Relaxed point defects in MoN2 (P-6m2)

Each is one defect in a periodic cell, named by the atoms that it adds and removes. Nearby atoms may have rearranged, and its site needn't be the most stable one. Unless it was free, the lattice is the bulk crystal's, which may come from another functional.

F in place of one N atom (FMo24N47, charge -1, atomic moments summing to 0.9 μB), loosely relaxed in r2SCAN:
72
Lattice="5.8117 0 -7.7523 -2.9059 5.0331 -7.7523 2.9059 5.0331 7.7523" pbc="T T T"
Mo 2.895 5.046 -11.576
Mo 4.349 7.533 -11.579
N 1.44 4.182 -10.375
N 4.338 4.184 -10.392
N 2.899 6.706 -10.283
N 1.425 4.191 -8.984
N 4.334 4.198 -9.006
N 2.899 6.705 -8.926
Mo 4.255 2.52 -7.831
Mo -0.026 5.041 -7.754
Mo 2.894 5.027 -7.735
Mo 1.453 7.545 -7.732
Mo 4.361 7.542 -7.733
F 5.798 1.706 -6.789
N 2.889 1.68 -6.511
N -1.481 4.19 -6.518
N 1.424 4.19 -6.515
N 4.345 4.167 -6.52
N -0.018 6.717 -6.503
N 2.898 6.703 -6.499
N 5.806 6.689 -6.516
N 4.367 9.23 -6.511
N 2.907 1.685 -5.118
N -1.489 4.202 -5.124
N 1.431 4.194 -5.123
N 4.346 4.159 -5.126
N -0.02 6.715 -5.109
N 2.895 6.703 -5.115
N 5.797 6.696 -5.124
N 4.37 9.234 -5.12
N 5.812 1.667 -4.796
Mo 1.438 2.519 -3.894
Mo -0.014 5.032 -3.882
Mo 2.897 5.027 -3.881
Mo 5.804 5.017 -3.889
Mo 1.455 7.546 -3.877
Mo 4.345 7.54 -3.884
Mo 7.253 7.539 -3.896
Mo 2.909 10.063 -3.883
Mo 4.37 2.508 -3.831
N -0.015 1.675 -2.666
N 2.903 1.682 -2.651
N 1.441 4.198 -2.652
N 5.784 6.703 -2.666
N 1.452 9.224 -2.651
N 4.348 4.189 -2.625
N 7.265 4.183 -2.642
N -0.002 6.706 -2.621
N 2.896 6.703 -2.638
N -0.018 1.692 -1.294
N 2.925 1.691 -1.265
N 1.461 4.202 -1.268
N 7.27 4.17 -1.254
N 5.764 6.717 -1.279
N 1.428 9.205 -1.265
N 4.363 4.195 -1.231
N -0.007 6.69 -1.228
N 2.892 6.701 -1.247
Mo 1.535 2.533 -0.07
Mo -0.003 10.021 -0.064
Mo -0.002 5.004 -0.004
Mo 2.903 5.032 -0.006
Mo 5.824 5.041 -0.004
Mo 1.449 7.538 -0.003
Mo 4.334 7.54 -0.004
N 1.451 4.177 1.232
N 4.365 4.2 1.238
N 2.891 6.702 1.234
N 1.447 4.16 2.625
N 4.36 4.192 2.629
N 2.893 6.703 2.619
Mo 2.907 5.029 3.859

F in place of one N atom (FMo24N47, charge +1, atomic moments summing to 0.8 μB), relaxed in r2SCAN:
72
Lattice="5.8117 0 -7.7523 -2.9059 5.0331 -7.7523 2.9059 5.0331 7.7523" pbc="T T T"
Mo 0.009 5.034 -11.631
Mo 2.905 5.026 -11.577
Mo 4.37 7.546 -11.577
N 1.44 4.183 -10.372
N 4.362 4.181 -10.388
N 2.909 6.708 -10.294
N 1.435 4.197 -8.98
N 4.337 4.187 -9.001
N 2.909 6.708 -8.932
Mo 4.317 2.539 -7.808
Mo -0.015 5.042 -7.748
Mo 2.902 5.032 -7.733
Mo 4.37 7.542 -7.734
Mo 1.463 7.555 -7.732
F 5.814 1.674 -6.728
N 2.91 1.688 -6.512
N -1.464 4.188 -6.511
N 1.438 4.196 -6.51
N 4.354 4.18 -6.507
N -0.008 6.72 -6.508
N 2.908 6.709 -6.497
N 5.817 6.692 -6.509
N 4.375 9.226 -6.507
N 2.919 1.682 -5.119
N -1.462 4.197 -5.117
N 1.45 4.195 -5.118
N 4.36 4.183 -5.114
N -0.007 6.711 -5.114
N 2.908 6.708 -5.112
N 5.813 6.701 -5.118
N 4.366 9.231 -5.115
N 5.818 1.672 -4.78
Mo 1.454 2.514 -3.888
Mo 0.003 5.033 -3.878
Mo 2.912 5.037 -3.876
Mo 5.817 5.026 -3.878
Mo 1.463 7.543 -3.877
Mo 4.359 7.546 -3.876
Mo 4.366 2.524 -3.824
N 0.001 1.675 -2.656
N 5.81 6.711 -2.65
N 2.899 1.682 -2.638
N 1.459 4.193 -2.649
N 4.361 4.209 -2.619
N 7.277 4.198 -2.637
N 0.016 6.701 -2.619
N 2.908 6.709 -2.634
N 1.456 9.221 -2.65
N 0.002 1.673 -1.277
N 1.48 4.19 -1.26
N 5.803 6.733 -1.261
N 1.439 9.204 -1.263
N 2.914 1.698 -1.25
N 4.375 4.205 -1.227
N 7.285 4.173 -1.25
N 0.005 6.689 -1.226
N 2.907 6.709 -1.244
Mo 1.503 2.545 -0.053
Mo 0.009 10.01 -0.056
Mo 0.007 5.008 0.004
Mo 2.919 5.04 0.001
Mo 5.836 5.044 0.004
Mo 1.461 7.54 0
Mo 4.355 7.55 0
N 1.463 4.184 1.241
N 4.374 4.205 1.243
N 2.907 6.71 1.237
N 1.458 4.18 2.634
N 4.367 4.194 2.634
N 2.907 6.709 2.625
Mo 2.916 5.037 3.865
Mo 1.46 7.545 3.865

Te in place of one N atom (Mo24N47Te, charge +1), loosely relaxed in r2SCAN:
72
Lattice="5.8117 0 -7.7523 -2.9059 5.0331 -7.7523 2.9059 5.0331 7.7523" pbc="T T T"
Mo 0.02 5.034 -11.648
Mo 2.901 4.964 -11.523
N 1.436 4.161 -10.363
N 4.369 4.179 -10.392
N 2.904 6.711 -10.276
N 1.431 4.188 -8.976
N 4.346 4.262 -9.015
N 2.905 6.71 -8.923
Mo 4.203 2.599 -7.89
Mo -0.002 5.034 -7.761
Mo 2.888 5.051 -7.735
Mo 4.357 7.523 -7.736
Mo 1.479 7.556 -7.735
N 2.857 1.697 -6.53
N -1.445 4.144 -6.53
N 1.431 4.198 -6.518
N 4.317 4.22 -6.525
N 0.039 6.734 -6.523
N 2.905 6.71 -6.496
N 5.818 6.689 -6.519
N 4.357 9.182 -6.526
Te 5.815 1.674 -6.422
N 2.902 1.695 -5.124
N -1.469 4.184 -5.125
N 1.438 4.204 -5.128
N 4.341 4.189 -5.122
N 0.002 6.725 -5.119
N 2.904 6.711 -5.119
N 5.808 6.693 -5.129
N 4.37 9.218 -5.122
N 5.813 1.674 -4.632
Mo 1.441 2.522 -3.899
Mo -0.004 5.044 -3.895
Mo 2.905 5.048 -3.886
Mo 5.808 5.018 -3.897
Mo 1.469 7.548 -3.886
Mo 4.352 7.538 -3.888
Mo 4.305 2.557 -3.772
Mo -1.387 7.58 -3.772
N -0.002 1.677 -2.686
N 1.445 4.225 -2.675
N 5.788 6.69 -2.676
N 1.486 9.221 -2.675
N 2.888 1.677 -2.642
N 4.337 4.226 -2.612
N 7.272 4.211 -2.64
N 0.034 6.713 -2.611
N 2.905 6.711 -2.646
N -0.001 1.674 -1.303
N 2.97 1.653 -1.264
N 7.21 4.145 -1.262
N 1.461 4.272 -1.293
N 2.903 6.71 -1.259
N 5.734 6.684 -1.293
N 1.515 9.178 -1.293
N 4.362 4.213 -1.224
N 0.012 6.693 -1.224
Mo 1.607 2.616 -0.136
Mo 0.008 9.882 -0.138
Mo 0.007 5.026 -0.009
Mo 5.815 5.041 -0.01
Mo 2.922 5.064 -0.008
Mo 1.476 7.525 -0.009
Mo 4.327 7.544 -0.009
N 1.493 4.227 1.224
N 4.374 4.211 1.234
N 2.904 6.711 1.237
N 1.469 4.188 2.628
N 4.376 4.201 2.624
N 2.905 6.71 2.618
Mo 2.922 5.04 3.854
Mo 1.457 7.538 3.854

Te in place of one N atom (Mo24N47Te, charge -1), loosely relaxed in r2SCAN:
72
Lattice="5.8117 0 -7.7523 -2.9059 5.0331 -7.7523 2.9059 5.0331 7.7523" pbc="T T T"
Mo 2.895 4.961 -11.538
N 1.438 4.162 -10.366
N 4.369 4.185 -10.405
N 2.908 6.71 -10.299
N 1.432 4.185 -8.982
N 4.347 4.264 -9.034
N 2.91 6.707 -8.944
Mo 4.155 2.613 -7.896
Mo -0.013 5.038 -7.77
Mo 2.902 5.051 -7.747
Mo 1.49 7.541 -7.748
Mo 4.342 7.537 -7.748
N 2.851 1.694 -6.524
Te 5.852 1.67 -6.494
N -1.436 4.149 -6.518
N 1.431 4.194 -6.528
N 4.324 4.221 -6.524
N 0.066 6.732 -6.518
N 2.91 6.709 -6.507
N 5.812 6.693 -6.53
N 4.344 9.186 -6.516
N 2.893 1.687 -5.126
N -1.461 4.181 -5.128
N 1.438 4.204 -5.14
N 4.342 4.195 -5.133
N 0.017 6.722 -5.128
N 2.906 6.712 -5.132
N 5.805 6.694 -5.145
N 4.359 9.217 -5.129
N 5.81 1.668 -4.68
Mo 1.434 2.518 -3.902
Mo -0.005 5.046 -3.903
Mo 2.903 5.045 -3.899
Mo 5.799 5.017 -3.907
Mo 1.472 7.541 -3.895
Mo 4.345 7.537 -3.898
Mo 2.922 10.057 -3.903
Mo 4.307 2.555 -3.793
Mo -1.388 7.581 -3.794
N -0.005 1.672 -2.671
N 2.895 1.667 -2.659
N 1.44 4.234 -2.685
N 7.252 4.212 -2.66
N 2.904 6.71 -2.652
N 5.777 6.688 -2.687
N 1.488 9.217 -2.682
N 4.331 4.223 -2.621
N 0.031 6.714 -2.616
N 2.99 1.647 -1.287
N -0.001 1.668 -1.288
N 7.191 4.15 -1.292
N 1.464 4.297 -1.316
N 2.905 6.713 -1.267
N 5.723 6.678 -1.311
N 1.523 9.182 -1.31
N 4.353 4.211 -1.239
N 0.006 6.701 -1.234
Mo 1.687 2.669 -0.145
Mo -0.008 9.807 -0.143
Mo 0.007 5.013 -0.021
Mo 5.814 5.041 -0.021
Mo 2.909 5.069 -0.017
Mo 1.493 7.533 -0.016
Mo 4.328 7.531 -0.014
N 4.372 4.209 1.229
N 1.496 4.252 1.236
N 2.904 6.714 1.235
N 1.458 4.207 2.62
N 4.373 4.198 2.611
N 2.904 6.709 2.615
Mo 2.916 5.037 3.854
Mo 1.457 7.53 3.851

Te in place of one N atom (Mo24N47Te, atomic moments summing to 0.9 μB), loosely relaxed in r2SCAN:
72
Lattice="5.8117 0 -7.7523 -2.9059 5.0331 -7.7523 2.9059 5.0331 7.7523" pbc="T T T"
Mo 2.901 4.963 -11.528
N 1.438 4.163 -10.36
N 4.37 4.182 -10.393
N 2.905 6.71 -10.283
N 1.432 4.188 -8.975
N 4.347 4.264 -9.02
N 2.906 6.709 -8.93
Mo 4.18 2.606 -7.884
Mo -0.007 5.036 -7.76
Mo 2.895 5.052 -7.736
Mo 4.347 7.529 -7.737
Mo 1.486 7.551 -7.736
N 2.852 1.693 -6.522
Te 5.827 1.67 -6.456
N -1.439 4.144 -6.519
N 1.431 4.196 -6.518
N 4.32 4.224 -6.519
N 0.053 6.734 -6.516
N 2.907 6.71 -6.495
N 5.814 6.692 -6.519
N 4.349 9.183 -6.515
N 2.897 1.689 -5.121
N -1.462 4.182 -5.123
N 1.438 4.203 -5.13
N 4.343 4.194 -5.124
N 0.01 6.725 -5.119
N 2.905 6.711 -5.119
N 5.805 6.694 -5.132
N 4.363 9.218 -5.121
N 5.812 1.671 -4.655
Mo 1.44 2.519 -3.896
Mo -0.003 5.047 -3.894
Mo 2.903 5.045 -3.886
Mo 5.806 5.018 -3.898
Mo 1.471 7.544 -3.884
Mo 4.35 7.54 -3.887
Mo 2.922 10.062 -3.894
Mo 4.307 2.557 -3.779
Mo -1.39 7.579 -3.78
N -0.004 1.675 -2.676
N 1.442 4.227 -2.673
N 5.783 6.688 -2.675
N 1.487 9.219 -2.672
N 2.893 1.674 -2.645
N 4.336 4.224 -2.612
N 7.264 4.21 -2.644
N 0.031 6.714 -2.608
N 2.906 6.71 -2.644
N -0.002 1.672 -1.293
N 2.978 1.653 -1.269
N 7.202 4.148 -1.272
N 1.461 4.279 -1.298
N 2.906 6.711 -1.258
N 5.73 6.681 -1.296
N 1.519 9.18 -1.296
N 4.359 4.213 -1.227
N 0.009 6.697 -1.224
Mo 1.634 2.632 -0.13
Mo 0.002 9.851 -0.132
Mo 0.008 5.023 -0.009
Mo 5.816 5.04 -0.01
Mo 2.915 5.067 -0.008
Mo 1.485 7.525 -0.008
Mo 4.329 7.539 -0.007
N 1.495 4.238 1.234
N 4.373 4.211 1.236
N 2.905 6.713 1.241
N 1.464 4.197 2.628
N 4.374 4.199 2.622
N 2.905 6.711 2.621
Mo 2.92 5.041 3.858
Mo 1.456 7.534 3.857

Se in place of one N atom (Mo24N47Se, charge +1), loosely relaxed in r2SCAN:
72
Lattice="5.8117 0 -7.7523 -2.9059 5.0331 -7.7523 2.9059 5.0331 7.7523" pbc="T T T"
Mo 0.015 5.034 -11.642
Mo 2.904 4.982 -11.55
N 1.442 4.172 -10.368
N 4.364 4.184 -10.389
N 2.904 6.71 -10.309
N 1.438 4.19 -8.979
N 4.348 4.238 -9.007
N 2.905 6.709 -8.942
Mo 4.252 2.574 -7.854
Mo -0.001 5.032 -7.757
Mo 2.895 5.045 -7.739
Mo 4.356 7.534 -7.739
Mo 1.472 7.554 -7.739
N 2.873 1.689 -6.524
N -1.448 4.161 -6.524
N 1.437 4.197 -6.515
N 4.331 4.211 -6.521
N 0.026 6.726 -6.519
N 2.905 6.71 -6.502
N 5.816 6.697 -6.516
N 4.357 9.198 -6.521
Se 5.815 1.674 -6.444
N 2.905 1.69 -5.123
N -1.466 4.189 -5.123
N 1.441 4.201 -5.124
N 4.347 4.188 -5.122
N 0 6.722 -5.119
N 2.905 6.71 -5.119
N 5.809 6.698 -5.125
N 4.368 9.223 -5.122
N 5.814 1.676 -4.761
Mo 1.447 2.52 -3.894
Mo -0.004 5.042 -3.89
Mo 2.907 5.043 -3.884
Mo 5.81 5.021 -3.89
Mo 1.467 7.546 -3.884
Mo 4.354 7.545 -3.885
Mo 4.32 2.546 -3.798
Mo -1.404 7.572 -3.799
N -0.001 1.678 -2.675
N 1.447 4.215 -2.663
N 5.795 6.696 -2.665
N 1.476 9.223 -2.664
N 2.894 1.679 -2.638
N 4.343 4.215 -2.616
N 7.271 4.204 -2.638
N 0.024 6.714 -2.615
N 2.906 6.711 -2.642
N -0.002 1.675 -1.287
N 2.946 1.664 -1.255
N 1.459 4.245 -1.277
N 7.231 4.161 -1.255
N 2.904 6.71 -1.253
N 5.759 6.693 -1.279
N 1.493 9.192 -1.279
N 4.36 4.207 -1.227
N 0.008 6.7 -1.226
Mo 1.554 2.582 -0.095
Mo 0.007 9.941 -0.099
Mo 0.005 5.032 -0.006
Mo 5.814 5.036 -0.006
Mo 2.916 5.053 -0.004
Mo 1.471 7.534 -0.005
Mo 4.341 7.546 -0.006
N 1.479 4.216 1.229
N 4.368 4.205 1.237
N 2.905 6.711 1.236
N 1.464 4.187 2.629
N 4.37 4.199 2.628
N 2.905 6.71 2.621
Mo 2.916 5.039 3.861
Mo 1.457 7.542 3.859
